Relaxed crystal structures

Y4HfNb2O12 (C2/m), relaxed in r2SCAN:
{"group": "C2/m", "cell": {"a": 12.034, "b": 5.828, "c": 7.375, "beta": 108.13}, "sites": [["Hf", "2a", 0, 0, 0], ["Y", "4i", 0.3048, 0, 0.1411], ["Y", "4i", 0.3147, 0, 0.6757], ["Nb", "4h", 0, 0.2234, 0.5], ["O", "4i", 0.0067, 0, 0.2865], ["O", "4i", 0.5, 0, 0.6901], ["O", "8j", 0.1425, 0.241, 0.0623], ["O", "8j", 0.1697, 0.2639, 0.5931]]}

CaY6Nb6O18 (R-3), relaxed in r2SCAN:
{"group": "R-3", "cell": {"a": 14.158, "c": 7.589}, "sites": [["Ca", "3b", 0, 0, 0.5], ["Y", "18f", 0.7161, 0.83, 0.5407], ["Nb", "18f", 0.8768, 0.982, 0.1473], ["O", "18f", 0.7373, 0.9518, 0.3273], ["O", "18f", 0.8846, 0.8641, 0.3244], ["O", "18f", 0.8555, 0.0928, 0.0048]]}

CeY2Nb3O12 (C2/c), relaxed in r2SCAN:
{"group": "I2/a", "cell": {"a": 5.126, "b": 11.133, "c": 16.119, "beta": 94.06}, "sites": [["Ce", "4e", 0.25, 0.6309, 0], ["Y", "8f", 0.2538, 0.6275, 0.3334], ["Nb", "4e", 0.25, 0.1023, 0], ["Nb", "8f", 0.252, 0.11, 0.3292], ["O", "8f", 0.0341, 0.0327, 0.0807], ["O", "8f", 0.0558, 0.0332, 0.4099], ["O", "8f", 0.0532, 0.0334, 0.7531], ["O", "8f", 0.4905, 0.2048, 0.0548], ["O", "8f", 0.4948, 0.2125, 0.3822], ["O", "8f", 0.5024, 0.2095, 0.721]]}

CeY2Nb3O12 (C2/c), relaxed in r2SCANh:
{"group": "I2/a", "cell": {"a": 5.112, "b": 11.111, "c": 16.103, "beta": 94.11}, "sites": [["Ce", "4e", 0.25, 0.6311, 0], ["Y", "8f", 0.2539, 0.6276, 0.3334], ["Nb", "4e", 0.25, 0.1019, 0], ["Nb", "8f", 0.2522, 0.1097, 0.3291], ["O", "8f", 0.0333, 0.0327, 0.0804], ["O", "8f", 0.0559, 0.0331, 0.4096], ["O", "8f", 0.0529, 0.0332, 0.753], ["O", "8f", 0.49, 0.2044, 0.0547], ["O", "8f", 0.4944, 0.2123, 0.3819], ["O", "8f", 0.502, 0.2093, 0.7209]]}

CaYFeNbO6 (P21), relaxed in r2SCAN:
{"group": "P2_1", "cell": {"a": 5.403, "b": 5.719, "c": 7.694, "beta": 91.3}, "sites": [["Y", "2a", 0.7294, 0.062, 0.0019], ["Ca", "2a", 0.7669, 0.9277, 0.4976], ["Fe", "2a", 0.2473, -0.0077, 0.7506], ["Nb", "2a", 0.7545, 0.4902, 0.7434], ["O", "2a", 0.8714, 0.4463, 0.9991], ["O", "2a", 0.6478, 0.5271, 0.502], ["O", "2a", 0.4538, 0.3046, 0.8127], ["O", "2a", 0.0533, 0.6709, 0.7061], ["O", "2a", 0.9225, 0.1911, 0.7029], ["O", "2a", 0.5645, 0.7782, 0.8183]]}

CaYMnNbO6 (Pc), relaxed in r2SCAN:
{"group": "Pn", "cell": {"a": 5.427, "b": 5.718, "c": 7.834, "beta": 90.71}, "sites": [["Y", "2a", 0.98, 0.8198, 0.25], ["Ca", "2a", 0.0159, 0.695, 0.7437], ["Mn", "2a", 0.4987, 0.7437, -0.0048], ["Nb", "2a", 0.0003, 0.2569, -0.0057], ["O", "2a", 0.1075, 0.2004, 0.2328], ["O", "2a", 0.8726, 0.2974, 0.7537], ["O", "2a", 0.7102, 0.0599, 0.0441], ["O", "2a", 0.3039, 0.4336, 0.934], ["O", "2a", 0.1941, 0.9722, 0.9259], ["O", "2a", 0.8325, 0.5537, 0.0582]]}

Ca7Y8Mn8GeNb8O48 (P1), relaxed in r2SCAN:
{"group": "P1", "cell": {"a": 10.847, "b": 11.466, "c": 11.088, "alpha": 58.56, "beta": 61.09, "gamma": 89.65}, "sites": [["Y", "1a", 0.365, 0.2849, 0.25], ["Y", "1a", 0.8606, 0.2861, 0.2463], ["Y", "1a", 0.367, 0.786, 0.2428], ["Y", "1a", 0.8634, 0.7811, 0.2446], ["Y", "1a", 0.365, 0.214, 0.7432], ["Y", "1a", 0.8668, 0.2107, 0.7392], ["Y", "1a", 0.3632, 0.7097, 0.7496], ["Y", "1a", 0.8605, 0.711, 0.7486], ["Ca", "1a", 0.1393, 0.4759, 0.7372], ["Ca", "1a", 0.6283, 0.4748, 0.7451], ["Ca", "1a", 0.1331, 0.9772, 0.7356], ["Ca", "1a", 0.6384, 0.9734, 0.7408], ["Ge", "1a", 0.1386, 1.0006, 0.2382], ["Ca", "1a", 0.6348, 0.0278, 0.2413], ["Ca", "1a", 0.1296, 0.5209, 0.2402], ["Ca", "1a", 0.6349, 0.5287, 0.2399], ["Mn", "1a", 0.248, 0.3599, 1.0003], ["Mn", "1a", 0.752, 0.3711, 0.9913], ["Mn", "1a", 0.2491, 0.8702, 0.9908], ["Mn", "1a", 0.7514, 0.8723, 0.9911], ["Mn", "1a", 0.2491, 0.38, 0.4918], ["Mn", "1a", 0.7467, 0.3755, 0.4946], ["Mn", "1a", 0.2495, 0.8838, 0.4893], ["Mn", "1a", 0.7551, 0.8794, 0.4892], ["Nb", "1a", 0.0062, 0.1308, 0.9865], ["Nb", "1a", 0.5047, 0.1347, 0.9924], ["Nb", "1a", 0.0022, 0.6301, 0.9879], ["Nb", "1a", 0.5005, 0.6301, 0.9916], ["Nb", "1a", 0.0041, 0.1207, 0.4858], ["Nb", "1a", 0.5015, 0.1186, 0.4944], ["Nb", "1a", -0.0029, 0.6155, 0.4929], ["Nb", "1a", 0.5019, 0.6232, 0.4903], ["O", "1a", 0.4346, 0.482, 0.2316], ["O", "1a", 0.9298, 0.4846, 0.2298], ["O", "1a", 0.4318, 0.9839, 0.232], ["O", "1a", 0.9622, 0.9727, 0.2258], ["O", "1a", 0.4381, 0.0298, 0.7316], ["O", "1a", 0.9307, 0.0285, 0.7343], ["O", "1a", 0.4319, 0.5298, 0.7304], ["O", "1a", 0.9401, 0.5335, 0.727], ["O", "1a", 0.0548, 0.2684, 0.753], ["O", "1a", 0.5556, 0.2664, 0.7547], ["O", "1a", 0.0577, 0.7695, 0.7475], ["O", "1a", 0.5591, 0.7683, 0.7508], ["O", "1a", 0.0577, 0.2451, 0.2528], ["O", "1a", 0.56, 0.222, 0.2513], ["O", "1a", 0.0565, 0.7163, 0.2519], ["O", "1a", 0.5601, 0.7245, 0.2493], ["O", "1a", 0.3169, 0.0043, 0.0519], ["O", "1a", 0.8337, -0.0022, 0.0521], ["O", "1a", 0.3326, 0.5067, 0.0402], ["O", "1a", 0.8317, 0.5044, 0.0397], ["O", "1a", 0.3357, 0.1976, 0.5413], ["O", "1a", 0.8299, 0.1956, 0.5488], ["O", "1a", 0.3328, 0.7003, 0.5364], ["O", "1a", 0.8309, 0.6941, 0.5459], ["O", "1a", 0.1847, 0.2564, 0.9195], ["O", "1a", 0.6884, 0.242, 0.9325], ["O", "1a", 0.1827, 0.7466, 0.9303], ["O", "1a", 0.6819, 0.745, 0.9346], ["O", "1a", 0.1846, 0.0675, 0.4511], ["O", "1a", 0.686, 0.0633, 0.4317], ["O", "1a", 0.1838, 0.5678, 0.4352], ["O", "1a", 0.6825, 0.563, 0.4331], ["O", "1a", 0.1382, 0.0253, 0.9145], ["O", "1a", 0.6229, 0.0151, 0.933], ["O", "1a", 0.1318, 0.5204, 0.924], ["O", "1a", 0.6336, 0.5205, 0.925], ["O", "1a", 0.1262, 0.2993, 0.4346], ["O", "1a", 0.6322, 0.2979, 0.4245], ["O", "1a", 0.1307, 0.8102, 0.4064], ["O", "1a", 0.6359, 0.7986, 0.4232], ["O", "1a", 0.408, 0.2642, 0.0405], ["O", "1a", 0.882, 0.2356, 0.0645], ["O", "1a", 0.3856, 0.7468, 0.0548], ["O", "1a", 0.8858, 0.7463, 0.0524], ["O", "1a", 0.3871, 0.445, 0.5518], ["O", "1a", 0.8817, 0.4412, 0.5575], ["O", "1a", 0.3879, 0.9411, 0.5556], ["O", "1a", 0.877, 0.943, 0.5641]]}

YMn2NbO6 (R3), relaxed in r2SCAN:
{"group": "R3", "cell": {"a": 5.42, "c": 14.453}, "sites": [["Nb", "3a", 0, 0, 0], ["Y", "3a", 0, 0, 0.5051], ["Mn", "3a", 0, 0, 0.2841], ["Mn", "3a", 0, 0, 0.7889], ["O", "9b", 0.0256, 0.3294, 0.0627], ["O", "9b", 0.2801, 0.2867, 0.9029]]}

CaYCrNbO6 (Pc), relaxed in r2SCAN:
{"group": "Pn", "cell": {"a": 5.325, "b": 5.693, "c": 7.634, "beta": 89.07}, "sites": [["Y", "2a", 0.98, 0.8214, 0.25], ["Ca", "2a", 0.0238, 0.6915, 0.7504], ["Cr", "2a", 0.5055, 0.7477, 0.0002], ["Nb", "2a", 0.0069, 0.2559, -0.0019], ["O", "2a", 0.1022, 0.2132, 0.2498], ["O", "2a", 0.8893, 0.285, 0.7506], ["O", "2a", 0.7019, 0.0431, 0.0518], ["O", "2a", 0.3229, 0.4477, 0.9456], ["O", "2a", 0.2097, 0.9505, 0.9515], ["O", "2a", 0.8142, 0.5628, 0.054]]}

Ca4Y4Mn3SnNb4O24 (P1), relaxed in r2SCAN:
{"group": "P1", "cell": {"a": 7.954, "b": 7.992, "c": 7.881, "alpha": 88.72, "beta": 90.88, "gamma": 87.6}, "sites": [["Y", "1a", 0.8999, 0.9199, 0.25], ["Y", "1a", 0.4, 0.4258, 0.2323], ["Y", "1a", 0.3086, 0.876, 0.7382], ["Y", "1a", 0.8333, 0.3622, 0.7561], ["Ca", "1a", 0.3523, 0.346, 0.7323], ["Ca", "1a", 0.8479, 0.8695, 0.7477], ["Ca", "1a", 0.3997, 0.9093, 0.2352], ["Ca", "1a", 0.9091, 0.4047, 0.2368], ["Mn", "1a", 0.6171, 0.1296, 0.9852], ["Mn", "1a", 0.1179, 0.6355, 0.9849], ["Mn", "1a", 0.1227, 0.1459, 0.4802], ["Sn", "1a", 0.6218, 0.636, 0.4965], ["Nb", "1a", 0.1235, 0.1432, 0.9856], ["Nb", "1a", 0.6193, 0.6512, 0.9847], ["Nb", "1a", 0.6155, 0.1328, 0.4762], ["Nb", "1a", 0.1246, 0.6219, 0.4852], ["O", "1a", 0.1433, 0.0607, 0.2215], ["O", "1a", 0.6562, 0.5605, 0.2283], ["O", "1a", 0.6918, 0.1213, 0.7175], ["O", "1a", 0.2112, 0.6084, 0.7217], ["O", "1a", 0.5644, 0.7719, 0.7763], ["O", "1a", 0.0831, 0.2127, 0.7383], ["O", "1a", 0.5334, 0.1733, 0.2313], ["O", "1a", 0.0395, 0.6721, 0.2437], ["O", "1a", 0.3813, 0.6792, 0.0494], ["O", "1a", 0.8815, 0.2008, 0.0188], ["O", "1a", 0.5398, 0.3612, 0.5058], ["O", "1a", 0.0572, 0.8625, 0.5311], ["O", "1a", 0.361, 0.0841, 0.9231], ["O", "1a", 0.8601, 0.5927, 0.9137], ["O", "1a", 0.6687, 0.8944, 0.4133], ["O", "1a", 0.1964, 0.3871, 0.4143], ["O", "1a", 0.5796, 0.4169, 0.908], ["O", "1a", 0.0794, 0.9026, 0.9208], ["O", "1a", 0.3642, 0.6765, 0.4134], ["O", "1a", 0.8518, 0.1683, 0.4077], ["O", "1a", 0.6984, 0.8767, 0.0568], ["O", "1a", 0.1864, 0.3722, 0.04], ["O", "1a", 0.3806, 0.0574, 0.5356], ["O", "1a", 0.9245, 0.514, 0.5351]]}
